Relaxed surfaces of BeGeN2 (P-4m2)

Miller indices refer to the conventional cell with roughly a = 3.0 Å, c = 4.2 Å. A slab's termination, or an adsorbate's site, needn't be the most stable one. Unless it was free, the lattice is the bulk crystal's, which may come from another functional.

A (112) slab (7 Be, 7 Ge and 14 N atoms), relaxed in r2SCAN:
28
Lattice="4.2176 0 0 0 5.9071 0 0 0 22.8624" pbc="T T F"
N 1.063 3.024 7.016
N 1.17 5.819 6.99
Ge 1.926 1.531 7.198
Be 1.938 4.364 7.215
Be 0.01 2.908 8.405
N 3.185 4.318 8.408
Ge 0.014 5.84 8.436
N 3.226 1.482 8.503
N 1.081 2.816 9.905
Be 2.118 1.387 9.98
Ge 2.13 4.346 9.961
N 1.067 5.869 10.003
N 3.189 1.309 11.376
Ge 0.029 2.838 11.431
Be 0.027 5.792 11.431
N 3.189 4.367 11.486
Ge 2.13 1.33 12.901
Be 2.118 4.289 12.882
N 1.067 5.715 12.86
N 1.081 2.86 12.958
N 3.226 4.194 14.36
Ge 0.014 5.743 14.427
N 3.185 1.358 14.454
Be 0.01 2.769 14.458
Be 1.938 1.312 15.647
Ge 1.926 4.145 15.664
N 1.063 2.652 15.847
N 1.17 5.764 15.872

A (100) slab (10 Be, 10 Ge and 20 N atoms), relaxed in r2SCAN:
40
Lattice="2.9823 0 0 0 8.2719 0 0 0 28.8114" pbc="T T F"
Be 0 0.057 7.077
N 1.491 0.695 7.159
N 0 6.631 7.582
Ge 1.491 5.947 8.244
Ge 1.491 2.098 8.278
N 0 3.157 8.499
Be 0 4.101 9.882
N 1.491 5.118 9.88
N 1.491 1.013 10.002
Be 0 0.278 10.241
Ge 1.491 2.174 11.441
Ge 1.491 6.255 11.361
N 0 7.354 11.406
N 0 3.267 11.455
N 1.491 1.046 12.942
Be 0 4.221 12.908
N 1.491 5.183 12.883
Be 0 0.09 12.95
Ge 1.491 2.152 14.431
N 0 3.258 14.412
Ge 1.491 6.288 14.38
N 0 7.394 14.399
Be 0 0.085 15.904
N 1.491 1.048 15.928
Be 0 4.226 15.861
N 1.491 5.182 15.869
Ge 1.491 2.119 17.45
N 0 3.219 17.406
Ge 1.491 6.31 17.371
N 0 7.403 17.357
Be 0 4.414 18.57
N 1.491 5.149 18.809
N 1.491 0.982 18.931
Be 0 8.237 18.93
N 0 7.293 20.313
Ge 1.491 6.234 20.534
Ge 1.491 1.811 20.567
N 0 2.495 21.229
Be 0 4.193 21.734
N 1.491 4.831 21.653

A (001) slab (8 Be, 8 Ge and 16 N atoms), relaxed in r2SCAN:
32
Lattice="4.2176 0 0 0 4.2176 0 0 0 30.4437" pbc="T T F"
Be 0 0 7.385
N 1.015 1.015 7.909
N 3.203 3.203 7.909
Ge 2.109 0 9.012
Ge 0 2.109 9.012
N 3.149 1.069 10.125
N 1.069 3.149 10.125
Be 0 0 11.084
Be 2.109 2.109 11.087
N 1.052 1.052 12.047
N 3.165 3.165 12.047
Ge 2.109 0 13.153
Ge 0 2.109 13.153
N 3.162 1.055 14.26
N 1.055 3.162 14.26
Be 0 0 15.222
Be 2.109 2.109 15.222
N 1.054 1.054 16.184
N 3.164 3.164 16.184
Ge 2.109 0 17.29
Ge 0 2.109 17.29
N 3.161 1.057 18.397
N 1.057 3.161 18.397
Be 0 0 19.357
Be 2.109 2.109 19.36
N 1.04 1.04 20.319
N 3.178 3.178 20.319
Ge 2.109 0 21.432
Ge 0 2.109 21.432
N 3.124 1.094 22.534
N 1.094 3.124 22.534
Be 2.109 2.109 23.059

A (101) slab (6 Be, 6 Ge and 12 N atoms), relaxed in r2SCAN with the first 8 atoms held:
24
Lattice="2.9823 0 0 0 5.099 0 0 0 26.6421" pbc="T T F"
Be 0 1.611 11.788
Ge 1.491 4.16 11.788
N 1.491 2.39 12.35
N 0 5.057 12.435
Ge 1.491 2.416 14.207
Be 0 4.965 14.207
N 1.491 0.646 14.769
N 0 3.313 14.854
Ge 1.491 2.523 6.711
Be 0 4.999 7.296
N 1.491 0.712 7.484
N 0 3.387 7.573
Be 0 3.34 9.349
Ge 1.491 0.82 9.373
N 1.491 4.14 9.921
N 0 1.71 10.003
Be 0 3.238 16.639
Ge 1.491 0.639 16.658
N 0 1.59 17.195
N 1.491 3.979 17.173
Ge 1.491 3.899 19.109
Be 0 1.318 19.312
N 1.491 2.082 19.399
N 0 4.786 19.619
